Relaxed structures from a DFT study of the coincidence interface of Cu(111) with Mo(110)

They can include metastable forms and reference structures, such as a clean host or a free molecule. Learned potentials proposed many of the starting structures, and made any amorphous part.

A periodic cell (Cu121Mo64), relaxed in r2SCAN with the first 36 atoms held:
185
Lattice="0 8.7579 0 -12.641 0 0 0 0.8356 21.565" pbc="T T T"
Cu -12.337 0.107 1.117
Cu -9.775 0.107 1.117
Cu -4.736 0.572 1.13
Cu -11.056 2.243 1.084
Cu -12.337 4.486 1.117
Cu -9.775 4.486 1.117
Cu -4.736 4.951 1.13
Cu -11.056 6.622 1.084
Cu -7.267 0.4 1.205
Cu -2.204 0.4 1.205
Cu -8.517 2.43 1.185
Cu -0.954 2.43 1.185
Cu -6.011 2.714 1.16
Cu -3.461 2.714 1.16
Cu -7.267 4.779 1.205
Cu -2.204 4.779 1.205
Cu -8.517 6.809 1.185
Cu -0.954 6.809 1.185
Cu -6.011 7.093 1.16
Cu -3.461 7.093 1.16
Mo -12.635 2.297 20.445
Mo -9.477 2.297 20.445
Mo -11.056 4.502 20.431
Mo -12.635 6.676 20.445
Mo -9.477 6.676 20.445
Mo -11.056 8.881 20.431
Mo -6.315 2.21 20.468
Mo -3.156 2.21 20.468
Mo -7.895 4.444 20.47
Mo -4.736 4.381 20.459
Mo -1.576 4.444 20.47
Mo -6.315 6.589 20.468
Mo -3.156 6.589 20.468
Mo -7.895 8.823 20.47
Mo -4.736 8.76 20.459
Mo -1.576 8.823 20.47
Cu -12.328 1.74 3.204
Cu -9.785 1.74 3.204
Cu -7.241 1.84 3.248
Cu -2.23 1.84 3.248
Cu -4.736 1.887 3.226
Cu -11.056 3.916 3.187
Cu -8.515 3.978 3.228
Cu -0.956 3.978 3.228
Cu -5.985 4.064 3.242
Cu -3.486 4.064 3.242
Cu -12.324 6.123 3.203
Cu -9.788 6.123 3.203
Cu -4.736 6.252 3.223
Cu -11.056 8.296 3.185
Cu -8.508 8.353 3.239
Cu -5.983 8.44 3.243
Cu -3.488 8.44 3.243
Cu -0.963 8.353 3.239
Cu -7.239 6.219 3.259
Cu -2.232 6.219 3.259
Cu -11.056 1.055 5.247
Cu -8.518 1.075 5.286
Cu -5.997 1.099 5.284
Cu -3.474 1.099 5.284
Cu -0.953 1.075 5.286
Cu -12.32 3.251 5.258
Cu -9.792 3.251 5.258
Cu -7.27 3.289 5.284
Cu -4.736 3.298 5.284
Cu -2.201 3.289 5.284
Cu -11.056 5.434 5.255
Cu -8.533 5.461 5.28
Cu -6.001 5.471 5.312
Cu -3.47 5.471 5.312
Cu -0.938 5.461 5.28
Cu -12.32 7.632 5.258
Cu -9.792 7.632 5.258
Cu -4.736 7.619 5.266
Cu -7.249 7.659 5.321
Cu -2.222 7.659 5.321
Cu -4.736 8.987 7.225
Cu -12.318 0.35 7.311
Cu -9.794 0.35 7.311
Cu -11.056 2.536 7.304
Cu -8.53 2.542 7.336
Cu -0.941 2.542 7.336
Cu -6.017 2.576 7.3
Cu -3.454 2.576 7.3
Cu -12.312 4.722 7.329
Cu -9.8 4.722 7.329
Cu -7.291 4.746 7.346
Cu -2.18 4.746 7.346
Cu -11.056 6.912 7.318
Cu -8.543 6.93 7.34
Cu -0.928 6.93 7.34
Cu -7.243 0.361 7.376
Cu -2.228 0.361 7.376
Cu -4.736 4.753 7.356
Cu -6.005 6.894 7.404
Cu -3.466 6.894 7.404
Cu -4.736 1.573 9.059
Cu -12.296 1.812 9.365
Cu -9.816 1.812 9.365
Cu -7.244 1.866 9.411
Cu -2.227 1.866 9.411
Cu -11.056 3.977 9.403
Cu -8.545 3.997 9.411
Cu -0.926 3.997 9.411
Cu -6.018 4.106 9.369
Cu -3.453 4.106 9.369
Cu -12.293 6.164 9.398
Cu -9.82 6.164 9.398
Cu -7.331 6.228 9.421
Cu -2.141 6.228 9.421
Cu -11.056 8.356 9.383
Cu -8.576 8.408 9.385
Cu -0.895 8.408 9.385
Cu -4.736 6.235 9.545
Cu -6.048 8.353 9.487
Cu -3.424 8.353 9.487
Cu -4.736 2.757 10.875
Cu -8.638 1.191 11.426
Cu -0.833 1.191 11.426
Cu -11.056 0.961 11.5
Cu -12.326 3.229 11.495
Cu -9.786 3.229 11.495
Cu -7.158 3.485 11.49
Cu -2.313 3.485 11.49
Cu -11.056 5.326 11.546
Cu -8.569 5.464 11.479
Cu -0.902 5.464 11.479
Cu -12.271 7.545 11.489
Cu -9.841 7.545 11.489
Cu -7.482 7.925 11.539
Cu -1.989 7.925 11.539
Cu -6.231 1.213 11.582
Cu -3.24 1.213 11.582
Cu -6.208 6.051 11.599
Cu -3.263 6.051 11.599
Cu -4.736 8.054 11.622
Cu -4.736 4.452 12.132
Mo -4.736 2.203 13.715
Mo -11.056 2.31 13.757
Mo -7.91 2.265 13.765
Mo -1.561 2.265 13.765
Mo -12.621 4.491 13.784
Mo -9.491 4.491 13.784
Mo -7.937 6.641 13.802
Mo -1.534 6.641 13.802
Mo -11.056 6.703 13.789
Mo -6.306 8.767 13.828
Mo -3.165 8.767 13.828
Mo -9.471 8.872 13.751
Mo 0 8.872 13.751
Mo -6.425 4.439 13.893
Mo -3.046 4.439 13.893
Mo -4.736 6.592 13.85
Mo -6.313 2.23 16.003
Mo -3.158 2.23 16.003
Mo -12.636 2.274 15.994
Mo -9.476 2.274 15.994
Mo -7.908 4.445 16.036
Mo -4.736 4.409 16.025
Mo -1.564 4.445 16.036
Mo -11.056 4.472 16.002
Mo -6.321 6.623 16.047
Mo -3.15 6.623 16.047
Mo -12.632 6.663 16.01
Mo -9.48 6.663 16.01
Mo -7.899 8.828 16.007
Mo -4.736 8.809 16.022
Mo -1.572 8.828 16.007
Mo -11.056 8.863 15.994
Mo -4.736 2.224 18.246
Mo -11.056 2.288 18.228
Mo -7.894 2.255 18.245
Mo -1.577 2.255 18.245
Mo -12.637 4.468 18.236
Mo -9.475 4.468 18.236
Mo -11.056 6.669 18.229
Mo -12.637 8.851 18.232
Mo -9.475 8.851 18.232
Mo -6.316 4.42 18.253
Mo -3.155 4.42 18.253
Mo -7.896 6.64 18.251
Mo -4.736 6.606 18.25
Mo -1.575 6.64 18.251
Mo -6.317 8.809 18.253
Mo -3.154 8.809 18.253

A slab (Cu120Mo64), relaxed in r2SCAN with the first 36 atoms held:
184
Lattice="0 8.7579 0 -12.641 0 0 0 0 32.386" pbc="T T F"
Mo -4.735 0.002 13.196
Mo -11.056 0.123 13.168
Mo -7.895 0.065 13.207
Mo -1.576 0.065 13.207
Mo -6.315 2.21 13.205
Mo -3.156 2.21 13.205
Mo -12.635 2.297 13.182
Mo -9.477 2.297 13.182
Mo -7.895 4.444 13.207
Mo -4.735 4.381 13.196
Mo -1.576 4.444 13.207
Mo -11.056 4.502 13.168
Mo -6.315 6.589 13.205
Mo -3.156 6.589 13.205
Mo -12.635 6.676 13.182
Mo -9.477 6.676 13.182
Cu -12.337 0.943 15.419
Cu -9.775 0.943 15.419
Cu -4.735 1.408 15.432
Cu -11.056 3.079 15.386
Cu -12.337 5.322 15.419
Cu -9.775 5.322 15.419
Cu -4.735 5.787 15.432
Cu -11.056 7.458 15.386
Cu -7.267 1.236 15.507
Cu -2.204 1.236 15.507
Cu -8.517 3.266 15.487
Cu -0.954 3.266 15.487
Cu -6.01 3.55 15.462
Cu -3.46 3.55 15.462
Cu -7.267 5.615 15.507
Cu -2.204 5.615 15.507
Cu -8.517 7.645 15.487
Cu -0.954 7.645 15.487
Cu -6.01 7.929 15.462
Cu -3.46 7.929 15.462
Mo -12.638 0.072 6.569
Mo -9.474 0.072 6.569
Mo -6.315 0.055 6.575
Mo -3.156 0.055 6.575
Mo -4.735 2.24 6.576
Mo -11.056 2.266 6.567
Mo -7.894 2.253 6.572
Mo -1.576 2.253 6.572
Mo -6.315 4.434 6.575
Mo -3.156 4.434 6.575
Mo -12.638 4.451 6.569
Mo -9.474 4.451 6.569
Mo -11.056 6.645 6.567
Mo -7.894 6.632 6.572
Mo -4.735 6.619 6.576
Mo -1.576 6.632 6.572
Mo -11.056 0.076 8.719
Mo -7.894 0.064 8.727
Mo -4.735 0.052 8.731
Mo -1.576 0.064 8.727
Mo -6.315 2.245 8.73
Mo -3.156 2.245 8.73
Mo -12.637 2.262 8.722
Mo -9.475 2.262 8.722
Mo -7.894 4.443 8.727
Mo -4.735 4.431 8.731
Mo -1.576 4.443 8.727
Mo -11.056 4.455 8.719
Mo -12.637 6.641 8.722
Mo -9.475 6.641 8.722
Mo -6.315 6.624 8.73
Mo -3.156 6.624 8.73
Mo -6.316 0.045 10.979
Mo -3.155 0.045 10.979
Mo -12.637 0.084 10.966
Mo -9.474 0.084 10.966
Mo -4.735 2.225 10.978
Mo -11.056 2.281 10.962
Mo -7.895 2.254 10.976
Mo -1.576 2.254 10.976
Mo -6.316 4.424 10.979
Mo -3.155 4.424 10.979
Mo -12.637 4.463 10.966
Mo -9.474 4.463 10.966
Mo -7.895 6.633 10.976
Mo -4.735 6.604 10.978
Mo -1.576 6.633 10.976
Mo -11.056 6.66 10.962
Cu -11.056 0.365 17.499
Cu -8.511 0.425 17.544
Cu -0.96 0.425 17.544
Cu -12.325 2.569 17.515
Cu -9.787 2.569 17.515
Cu -4.735 2.718 17.55
Cu -11.056 4.744 17.499
Cu -8.511 4.804 17.544
Cu -0.96 4.804 17.544
Cu -12.325 6.948 17.515
Cu -9.787 6.948 17.515
Cu -4.735 7.097 17.55
Cu -5.982 0.516 17.561
Cu -3.489 0.516 17.561
Cu -7.239 2.669 17.566
Cu -2.232 2.669 17.566
Cu -5.982 4.895 17.561
Cu -3.489 4.895 17.561
Cu -7.239 7.048 17.566
Cu -2.232 7.048 17.566
Cu -11.056 1.878 19.571
Cu -8.522 1.903 19.597
Cu -5.992 1.931 19.628
Cu -3.479 1.931 19.628
Cu -0.948 1.903 19.597
Cu -12.321 4.075 19.578
Cu -9.79 4.075 19.578
Cu -7.255 4.111 19.618
Cu -4.735 4.123 19.629
Cu -2.215 4.111 19.618
Cu -11.056 6.257 19.571
Cu -8.522 6.282 19.597
Cu -5.992 6.31 19.628
Cu -3.479 6.31 19.628
Cu -0.948 6.282 19.597
Cu -12.321 8.454 19.578
Cu -9.79 8.454 19.578
Cu -7.255 8.49 19.618
Cu -4.735 8.502 19.629
Cu -2.215 8.49 19.618
Cu -12.32 1.163 21.644
Cu -9.791 1.163 21.644
Cu -11.056 3.349 21.639
Cu -12.32 5.542 21.644
Cu -9.791 5.542 21.644
Cu -11.056 7.728 21.639
Cu -7.262 1.179 21.675
Cu -4.735 1.185 21.69
Cu -2.209 1.179 21.675
Cu -8.527 3.36 21.658
Cu -5.998 3.373 21.686
Cu -3.473 3.373 21.686
Cu -0.944 3.36 21.658
Cu -7.262 5.558 21.675
Cu -4.735 5.564 21.69
Cu -2.209 5.558 21.675
Cu -8.527 7.739 21.658
Cu -0.944 7.739 21.658
Cu -5.998 7.752 21.686
Cu -3.473 7.752 21.686
Cu -11.056 0.424 23.699
Cu -8.529 0.431 23.715
Cu -6.001 0.44 23.738
Cu -3.47 0.44 23.738
Cu -0.942 0.431 23.715
Cu -12.319 2.616 23.704
Cu -9.793 2.616 23.704
Cu -7.265 2.626 23.728
Cu -4.735 2.63 23.741
Cu -2.206 2.626 23.728
Cu -11.056 4.803 23.699
Cu -8.529 4.81 23.715
Cu -6.001 4.819 23.738
Cu -3.47 4.819 23.738
Cu -0.942 4.81 23.715
Cu -12.319 6.995 23.704
Cu -9.793 6.995 23.704
Cu -7.265 7.005 23.728
Cu -4.735 7.009 23.741
Cu -2.206 7.005 23.728
Cu -11.056 1.884 25.745
Cu -12.317 4.075 25.748
Cu -9.794 4.075 25.748
Cu -11.056 6.263 25.745
Cu -12.317 8.454 25.748
Cu -9.794 8.454 25.748
Cu -8.532 1.889 25.758
Cu -6.002 1.896 25.777
Cu -3.469 1.896 25.777
Cu -0.939 1.889 25.758
Cu -7.268 4.083 25.769
Cu -4.735 4.086 25.78
Cu -2.203 4.083 25.769
Cu -8.532 6.268 25.758
Cu -6.002 6.275 25.777
Cu -3.469 6.275 25.777
Cu -0.939 6.268 25.758
Cu -7.268 8.462 25.769
Cu -4.735 8.465 25.78
Cu -2.203 8.462 25.769

A slab (Cu120Mo64), relaxed in r2SCAN with the first 36 atoms held:
184
Lattice="0 8.7579 0 -12.641 0 0 0 0 32.578" pbc="T T F"
Mo -4.735 0.002 15.495
Mo -11.056 0.123 15.467
Mo -7.895 0.065 15.506
Mo -1.576 0.065 15.506
Mo -6.315 2.21 15.504
Mo -3.156 2.21 15.504
Mo -12.635 2.297 15.481
Mo -9.477 2.297 15.481
Mo -7.895 4.444 15.506
Mo -4.735 4.381 15.495
Mo -1.576 4.444 15.506
Mo -11.056 4.502 15.467
Mo -6.315 6.589 15.504
Mo -3.156 6.589 15.504
Mo -12.635 6.676 15.481
Mo -9.477 6.676 15.481
Cu -12.337 0.943 17.718
Cu -9.775 0.943 17.718
Cu -4.735 1.408 17.731
Cu -11.056 3.079 17.685
Cu -12.337 5.322 17.718
Cu -9.775 5.322 17.718
Cu -4.735 5.787 17.731
Cu -11.056 7.458 17.685
Cu -7.267 1.236 17.806
Cu -2.204 1.236 17.806
Cu -8.517 3.266 17.786
Cu -0.954 3.266 17.786
Cu -6.01 3.55 17.761
Cu -3.46 3.55 17.761
Cu -7.267 5.615 17.806
Cu -2.204 5.615 17.806
Cu -8.517 7.645 17.786
Cu -0.954 7.645 17.786
Cu -6.01 7.929 17.761
Cu -3.46 7.929 17.761
Cu -8.573 1.097 6.53
Cu -2.252 3.422 6.534
Cu -8.573 5.476 6.53
Cu -2.252 7.801 6.534
Cu -0.995 1.038 6.552
Cu -3.504 1.4 6.629
Cu -12.381 3.079 6.648
Cu -9.826 3.116 6.62
Cu -7.316 3.48 6.557
Cu -0.995 5.417 6.552
Cu -3.504 5.779 6.629
Cu -12.381 7.457 6.648
Cu -9.826 7.495 6.62
Cu -7.316 7.859 6.557
Cu -11.099 0.842 6.684
Cu -6.062 1.438 6.655
Cu -4.778 3.673 6.692
Cu -11.099 5.221 6.684
Cu -6.062 5.817 6.655
Cu -4.778 8.052 6.692
Mo -6.314 0.019 8.838
Mo -3.15 0.027 8.828
Mo -12.637 0.112 8.831
Mo -9.467 0.104 8.821
Mo -7.897 2.248 8.808
Mo -11.057 2.312 8.844
Mo -1.579 2.261 8.807
Mo -6.314 4.398 8.838
Mo -3.15 4.406 8.828
Mo -12.637 4.491 8.831
Mo -9.467 4.483 8.821
Mo -7.897 6.627 8.808
Mo -1.579 6.64 8.807
Mo -11.057 6.691 8.844
Mo -4.737 2.198 8.852
Mo -4.737 6.577 8.852
Mo -4.734 0.029 11.044
Mo -11.054 0.102 11.033
Mo -7.894 0.062 11.03
Mo -1.576 0.068 11.03
Mo -6.317 2.227 11.04
Mo -3.154 2.231 11.037
Mo -12.639 2.282 11.032
Mo -9.473 2.278 11.029
Mo -7.894 4.441 11.03
Mo -4.734 4.408 11.044
Mo -1.576 4.447 11.03
Mo -11.054 4.481 11.033
Mo -6.317 6.606 11.04
Mo -3.154 6.61 11.037
Mo -12.639 6.661 11.032
Mo -9.473 6.657 11.029
Mo -6.316 0.04 13.279
Mo -3.154 0.041 13.278
Mo -12.638 0.09 13.267
Mo -9.473 0.089 13.266
Mo -4.735 2.219 13.279
Mo -11.055 2.289 13.263
Mo -7.894 2.254 13.274
Mo -1.576 2.256 13.274
Mo -6.316 4.419 13.279
Mo -3.154 4.42 13.278
Mo -12.638 4.469 13.267
Mo -9.473 4.468 13.266
Mo -7.894 6.633 13.274
Mo -4.735 6.598 13.279
Mo -1.576 6.634 13.274
Mo -11.055 6.668 13.263
Cu -11.056 0.365 19.795
Cu -8.51 0.425 19.842
Cu -0.961 0.425 19.842
Cu -12.326 2.569 19.812
Cu -9.786 2.569 19.812
Cu -11.056 4.743 19.795
Cu -8.51 4.804 19.842
Cu -0.961 4.804 19.842
Cu -12.326 6.948 19.812
Cu -9.786 6.948 19.812
Cu -5.982 0.517 19.862
Cu -3.489 0.517 19.861
Cu -7.238 2.669 19.865
Cu -4.736 2.719 19.85
Cu -2.233 2.669 19.865
Cu -5.982 4.896 19.862
Cu -3.489 4.895 19.861
Cu -7.238 7.048 19.865
Cu -2.233 7.048 19.865
Cu -4.736 7.098 19.85
Cu -11.056 1.871 21.866
Cu -8.521 1.896 21.895
Cu -5.991 1.926 21.931
Cu -3.48 1.926 21.931
Cu -0.95 1.897 21.895
Cu -12.323 4.068 21.873
Cu -9.789 4.068 21.873
Cu -7.254 4.105 21.919
Cu -4.736 4.118 21.932
Cu -2.217 4.105 21.919
Cu -11.056 6.25 21.866
Cu -8.521 6.275 21.895
Cu -5.991 6.305 21.931
Cu -3.48 6.305 21.931
Cu -0.95 6.276 21.895
Cu -12.323 8.447 21.873
Cu -9.789 8.447 21.873
Cu -7.254 8.484 21.919
Cu -4.736 8.497 21.932
Cu -2.217 8.484 21.919
Cu -12.321 1.151 23.933
Cu -9.791 1.15 23.933
Cu -11.056 3.337 23.926
Cu -12.321 5.529 23.933
Cu -9.791 5.529 23.933
Cu -11.056 7.716 23.926
Cu -7.261 1.167 23.971
Cu -4.736 1.173 23.991
Cu -2.21 1.167 23.971
Cu -8.526 3.348 23.95
Cu -0.945 3.348 23.95
Cu -5.998 3.361 23.985
Cu -3.473 3.361 23.985
Cu -7.261 5.546 23.971
Cu -2.21 5.546 23.971
Cu -4.736 5.551 23.991
Cu -8.526 7.727 23.95
Cu -5.998 7.74 23.985
Cu -3.473 7.74 23.985
Cu -0.945 7.727 23.95
Cu -11.056 0.418 25.973
Cu -8.533 0.425 25.994
Cu -6.003 0.434 26.026
Cu -3.468 0.434 26.026
Cu -0.938 0.425 25.994
Cu -12.317 2.61 25.979
Cu -9.795 2.61 25.979
Cu -7.269 2.62 26.012
Cu -4.735 2.624 26.031
Cu -2.202 2.62 26.012
Cu -11.056 4.797 25.973
Cu -8.533 4.804 25.994
Cu -6.003 4.813 26.026
Cu -3.468 4.813 26.026
Cu -0.938 4.804 25.994
Cu -12.317 6.989 25.979
Cu -9.795 6.989 25.979
Cu -7.269 6.999 26.012
Cu -4.735 7.003 26.031
Cu -2.202 6.998 26.012
